Relaxed surfaces of ZrCuSi2 (P4/nmm)

Miller indices refer to the conventional cell with roughly a = 3.7 Å, c = 9.0 Å. A slab's termination, or an adsorbate's site, needn't be the most stable one. Unless it was free, the lattice is the bulk crystal's, which may come from another functional.

A (102) slab (6 Cu, 12 Si and 6 Zr atoms), relaxed in RPBE:
24
Lattice="3.7248 0 0 0 11.825 0 0 0 22.2318" pbc="T T F"
Cu 2.794 2.981 7.475
Si 2.794 8.777 7.723
Zr 2.794 6.096 7.781
Si 2.794 0.676 7.955
Si 0.931 4.225 8.208
Cu 0.931 1.82 8.859
Zr 0.931 10.589 8.909
Si 0.931 7.774 9.048
Zr 2.794 3.729 10.332
Cu 2.794 0.653 10.39
Si 2.794 6.569 10.473
Si 2.794 10.024 10.869
Si 0.931 1.892 11.363
Si 0.931 5.348 11.758
Cu 0.931 11.264 11.842
Zr 0.931 8.188 11.9
Si 2.794 4.143 13.184
Zr 2.794 1.328 13.323
Cu 2.794 10.097 13.372
Si 2.794 7.692 14.023
Si 0.931 11.241 14.277
Si 0.931 3.14 14.508
Zr 0.931 5.821 14.451
Cu 0.931 8.936 14.757

A (102) slab with H added as an adsorbate (12 Cu, 1 H, 24 Si and 12 Zr atoms), relaxed in RPBE with the first 24 atoms held:
49
Lattice="7.4497 0 0 0 11.825 0 0 0 22.2318" pbc="T T F"
Cu 2.794 2.981 6.225
Cu 6.518 2.981 6.225
Zr 2.794 6.096 6.531
Zr 6.518 6.096 6.531
Si 2.794 8.777 6.473
Si 6.518 8.777 6.473
Si 2.794 0.676 6.705
Si 6.518 0.676 6.705
Si 0.931 4.225 6.958
Si 4.656 4.225 6.958
Cu 0.931 1.82 7.609
Cu 4.656 1.82 7.609
Zr 0.931 10.589 7.659
Zr 4.656 10.589 7.659
Si 0.931 7.774 7.798
Si 4.656 7.774 7.798
Cu 2.794 0.653 9.14
Cu 6.518 0.653 9.14
Zr 2.794 3.729 9.082
Zr 6.518 3.729 9.082
Si 2.794 6.569 9.223
Si 6.518 6.569 9.223
Si 2.794 10.024 9.619
Si 6.518 10.024 9.619
Si 0.931 1.872 10.106
Si 4.656 1.878 10.101
Si 0.931 5.36 10.489
Si 4.656 5.366 10.491
Zr 0.931 8.194 10.641
Zr 4.656 8.188 10.646
Cu 4.656 11.249 10.588
Cu 0.931 11.256 10.594
Si 2.824 4.147 11.921
Si 6.488 4.147 11.921
Zr 2.813 1.305 12.067
Zr 6.499 1.305 12.067
Cu 2.794 10.086 12.122
Cu 6.519 10.086 12.122
Si 2.792 7.678 12.772
Si 6.52 7.678 12.772
Si 0.931 11.228 13.028
Si 4.656 11.227 13.028
Si 0.931 3.09 13.088
Zr 0.931 5.805 13.18
Zr 4.656 5.811 13.202
Si 4.656 3.121 13.282
Cu 0.931 8.916 13.495
Cu 4.656 8.918 13.505
H 0.931 3.968 14.421

A (102) slab with H added as an adsorbate (12 Cu, 1 H, 24 Si and 12 Zr atoms), relaxed in RPBE with the first 24 atoms held:
49
Lattice="7.4497 0 0 0 11.825 0 0 0 22.2318" pbc="T T F"
Cu 2.794 2.981 6.225
Cu 6.518 2.981 6.225
Zr 2.794 6.096 6.531
Zr 6.518 6.096 6.531
Si 2.794 8.777 6.473
Si 6.518 8.777 6.473
Si 2.794 0.676 6.705
Si 6.518 0.676 6.705
Si 0.931 4.225 6.958
Si 4.656 4.225 6.958
Cu 0.931 1.82 7.609
Cu 4.656 1.82 7.609
Zr 0.931 10.589 7.659
Zr 4.656 10.589 7.659
Si 0.931 7.774 7.798
Si 4.656 7.774 7.798
Cu 2.794 0.653 9.14
Cu 6.518 0.653 9.14
Zr 2.794 3.729 9.082
Zr 6.518 3.729 9.082
Si 2.794 6.569 9.223
Si 6.518 6.569 9.223
Si 2.794 10.024 9.619
Si 6.518 10.024 9.619
Si 0.931 1.893 10.111
Si 4.657 1.893 10.111
Si 0.931 5.349 10.534
Si 4.656 5.349 10.534
Zr 0.919 8.194 10.633
Zr 4.669 8.194 10.633
Cu 0.926 11.258 10.59
Cu 4.661 11.258 10.59
Si 2.794 4.11 11.889
Si 6.518 4.17 12.006
Zr 2.794 1.279 12.057
Zr 6.518 1.312 12.064
Cu 2.794 10.1 12.112
Cu 6.518 10.05 12.111
Si 2.794 7.724 12.654
Si 6.518 7.588 12.769
Si 0.912 11.207 13.026
Si 4.675 11.207 13.026
Si 0.94 3.082 13.21
Si 4.647 3.082 13.21
Zr 1.098 5.786 13.3
Zr 4.49 5.786 13.3
Cu 0.912 8.891 13.489
Cu 4.676 8.891 13.489
H 2.794 5.463 14.426
